Relaxed point defects in Sr6Si2O (P21/c)

Each is one defect in a periodic cell, named by the atoms that it adds and removes. Nearby atoms may have rearranged, and its site needn't be the most stable one. Unless it was free, the lattice is the bulk crystal's, which may come from another functional.

One interstitial As atom (AsO6Si12Sr36, charge -1), relaxed in r2SCAN:
55
Lattice="7.2016 7.6321 -0.006 7.2377 0 10.3117 7.1655 -7.6321 -10.3237" pbc="T T T"
Sr 13.684 0.223 -7.829
Si 7.199 -4.349 -7.643
Sr 11.629 -3.516 -7.572
Si 10.624 -0.4 -7.65
Sr 8.701 -2.398 -5.679
Sr 9.441 -6.045 -5.648
Sr 9.367 1.614 -5.568
O 10.783 3.812 -5.167
O 10.802 -3.788 -5.148
Sr 12.884 2.362 -4.697
Sr 12.905 -5.258 -4.637
Sr 12.105 -1.514 -4.605
Sr 10.165 -3.992 -2.66
Si 18.127 0.554 -2.655
Sr 10.213 3.696 -2.661
Si 7.064 -3.329 -2.599
Si 14.122 -3.24 -2.589
Sr 7.857 -0.259 -2.52
Sr 15.058 -0.199 -2.487
Si 10.916 0.55 -2.542
Sr 19.478 -1.352 -0.595
Sr 5.967 2.241 -0.626
Sr 13.074 -5.373 -0.516
Sr 5.093 -1.43 -0.512
Sr 12.26 -1.408 -0.477
Sr 13.067 2.247 -0.517
O 7.216 -0.04 -0.026
O 14.387 0.032 0.008
As 3.602 3.811 -0.003
O 7.2 7.628 -0.006
Sr 8.536 -2.256 0.495
Sr 9.342 1.401 0.456
Sr 16.508 1.422 0.494
Sr 8.531 5.365 0.496
Sr 15.638 -2.25 0.605
Sr 2.125 1.346 0.575
Si 10.685 -0.557 2.522
Sr 6.544 0.195 2.469
Sr 13.745 0.25 2.502
Sr 11.386 -3.703 2.643
Si 3.476 -0.561 2.633
Si 7.482 3.234 2.57
Si 14.537 3.322 2.578
Sr 11.435 3.985 2.641
Sr 9.497 1.508 4.585
Sr 8.701 5.249 4.617
Sr 8.72 -2.372 4.675
O 10.803 3.779 5.128
Sr 12.233 -1.621 5.547
Sr 12.163 6.039 5.624
Sr 12.904 2.389 5.656
Si 10.979 0.394 7.629
Sr 9.977 3.51 7.553
Si 14.4 4.344 7.621
Sr 7.918 -0.228 7.811
